Relaxed point defects in Cd4ZnBe3S8 (P-4)

Each is one defect in a periodic cell, named by the atoms that it adds and removes. Nearby atoms may have rearranged, and its site needn't be the most stable one. Unless it was free, the lattice is the bulk crystal's, which may come from another functional.

Na in place of one Cd atom (Be12Cd15NaS32Zn4, charge +1), relaxed in r2SCAN+rVV10:
64
Lattice="-10.9886 0 0 0 -10.9886 0 -5.4943 -5.4943 10.392" pbc="T T T"
Zn -2.717 -8.191 0.035
Cd -5.496 -5.513 0.005
Cd -0.114 -0.146 0.02
Cd -0.052 -5.458 0.051
S -6.912 -1.355 1.316
S -3.823 -9.693 1.426
S -1.64 -6.767 1.429
S -9.316 -4.162 1.402
S -3.837 -4.235 1.37
S -7.166 -6.843 1.463
S -1.764 -1.343 1.453
S -9.614 -10.587 2.26
Be -7.686 -11.029 2.58
Be -2.745 -5.522 2.643
Cd -11.133 -2.901 2.589
Na -10.944 -8.271 2.677
Cd -5.421 -8.243 2.688
Be -8.268 -5.456 2.709
Cd -5.359 -2.795 2.705
Be -2.79 -10.993 2.762
S -9.88 -11.952 3.836
S -9.59 -6.453 3.925
S -4.137 -6.489 3.925
S -6.84 -4.44 3.897
S -4.139 -12.029 3.994
S -12.481 -9.949 3.979
S -6.792 -9.943 4.009
S -12.421 -4.495 3.976
Cd -8.292 -8.188 5.143
Cd -8.153 -2.731 5.149
Cd -13.726 -13.727 5.208
Be -11.181 -10.897 5.246
Cd -2.736 -8.169 5.156
Be -10.948 -5.479 5.163
Be -5.498 -5.486 5.191
Be -5.445 -10.982 5.266
S -9.979 -9.596 6.405
S -6.528 -6.869 6.423
S -11.993 -6.843 6.439
S -4.485 -4.093 6.445
S -9.932 -4.011 6.375
S -12.037 -12.364 6.488
S -6.551 -12.347 6.484
S -4.458 -9.544 6.454
Cd -13.756 -5.501 7.633
Cd -8.21 -5.42 7.63
Be -5.507 -13.762 7.718
Be -10.956 -13.713 7.694
Cd -13.756 -10.914 7.668
Cd -8.282 -10.944 7.715
Be -10.982 -8.229 7.673
Be -5.502 -8.211 7.707
S -12.261 -14.875 8.931
S -9.646 -7.117 8.866
S -6.747 -14.853 9.045
S -15.235 -12.579 8.966
S -9.689 -12.643 8.973
S -12.253 -9.346 8.963
S -6.781 -9.322 8.956
S -15.173 -7.106 8.98
Zn -13.475 -13.379 10.062
Zn -8.288 -8.255 10.331
Cd -10.829 -5.46 10.303
Zn -13.711 -8.234 10.357

Na in place of one Cd atom (Be24Cd31NaS64Zn8, charge -1), relaxed in r2SCAN+rVV10:
128
Lattice="0 10.9886 -10.392 10.9886 0 -10.392 -10.9886 0 -10.392" pbc="T T T"
Cd -0.003 8.249 -28.503
Be -2.75 10.96 -28.452
Be 2.766 10.976 -28.521
S 1.385 9.949 -27.242
Be -0.001 5.492 -25.968
Cd -2.749 8.244 -25.976
Be -0.032 10.973 -25.993
S 1.033 6.868 -24.714
S -1.02 9.577 -24.709
S 4.467 9.602 -24.727
Be 0 8.225 -23.448
S 1.296 3.847 -22.181
S -1.281 7.127 -22.181
S 4.203 7.141 -22.202
S 1.3 9.348 -22.209
S 6.786 9.345 -22.202
S -4.193 9.356 -22.213
Zn 2.749 2.722 -20.755
Zn -2.751 2.773 -20.751
Zn -2.747 8.248 -20.789
Zn 2.747 8.247 -20.784
Cd 0.02 0.036 -20.729
Cd -0.02 5.459 -20.727
S 1.708 1.252 -19.37
S -1.705 4.241 -19.367
S 3.848 4.221 -19.358
S -3.875 6.816 -19.371
S 1.658 6.795 -19.371
S 7.145 6.773 -19.374
S -7.112 9.667 -19.37
S -1.643 9.71 -19.367
S 3.845 9.712 -19.373
S 9.331 9.689 -19.371
Cd -5.478 2.748 -18.104
Na 0.005 2.746 -18.098
Cd 5.477 2.748 -18.105
Be -8.242 5.488 -18.095
Be -2.765 5.506 -18.129
Be 2.751 5.522 -18.061
Be 8.245 5.493 -18.093
Cd -5.494 8.241 -18.083
Cd 0.002 8.236 -18.112
Cd 5.494 8.241 -18.125
S -1.404 0.954 -16.834
S 4.118 1.023 -16.839
S -4.119 4.474 -16.839
S 1.404 4.543 -16.834
S 6.875 4.462 -16.842
S -6.879 6.516 -16.833
S -1.385 6.536 -16.85
S 4.147 6.55 -16.835
S 9.613 6.524 -16.839
S 6.842 9.933 -16.834
S -4.11 9.968 -16.833
S 1.376 9.961 -16.84
Cd -2.7 2.727 -15.663
Cd 2.7 2.77 -15.662
Be -5.5 -0.001 -15.575
Be 5.495 0.006 -15.581
Cd -8.238 2.744 -15.584
Cd 8.239 2.751 -15.584
Be -5.494 5.491 -15.581
Be 0.033 5.513 -15.601
Be 5.502 5.496 -15.575
Cd -8.249 8.24 -15.595
Cd -2.74 8.246 -15.595
Cd 2.749 8.241 -15.585
S -4.456 1.398 -14.356
S 1.018 1.384 -14.353
S -1.018 4.113 -14.353
S 4.457 4.097 -14.355
S 6.523 1.385 -14.326
S -6.521 4.11 -14.325
S 9.959 4.109 -14.321
S -4.467 6.883 -14.335
S 1.021 6.906 -14.318
S 6.532 6.872 -14.315
S -1.033 9.616 -14.321
S 4.457 9.611 -14.316
Cd -2.746 0.006 -13.12
Cd 2.736 0.01 -13.113
Be -5.477 2.743 -13.08
Be 0 2.748 -13.088
Be 5.48 2.751 -13.08
Cd -8.244 5.483 -13.063
Cd -2.736 5.486 -13.112
Cd 2.746 5.49 -13.12
Cd 8.246 5.491 -13.051
Be -5.494 8.242 -13.072
Be 5.495 8.241 -13.067
Be 0.002 8.259 -13.057
S -1.297 1.645 -11.82
S 4.19 1.64 -11.819
S 9.692 1.65 -11.788
S -6.77 1.655 -11.817
S 6.771 3.841 -11.816
S -4.188 3.857 -11.818
S 1.297 3.853 -11.82
S -1.299 7.137 -11.818
S 4.194 7.129 -11.821
S 1.283 9.356 -11.789
Cd -5.5 0 -10.402
Cd -0.003 0 -10.409
Cd 5.497 0.01 -10.396
Zn -2.747 2.747 -10.393
Zn 2.747 2.752 -10.396
Cd -5.497 5.486 -10.396
Cd 0.002 5.498 -10.408
Cd 5.501 5.497 -10.402
Zn -2.746 8.239 -10.395
Zn 2.747 8.237 -10.394
S -3.853 1.293 -8.973
S 1.641 1.289 -8.978
S 7.14 1.273 -8.964
S -1.64 4.207 -8.976
S 3.853 4.203 -8.973
S 1.643 6.774 -8.974
Be -2.747 0.005 -7.704
Be 2.744 0.002 -7.702
Cd 0 2.747 -7.715
S -1.375 1.036 -6.446
S 4.113 1.033 -6.45
S 1.376 4.459 -6.445
Be 0.002 0.003 -5.184
S 1.031 1.386 -3.929
Cd -2.743 0.014 -2.67
Cd 2.744 0.004 -2.659
Be 0.001 2.747 -2.657
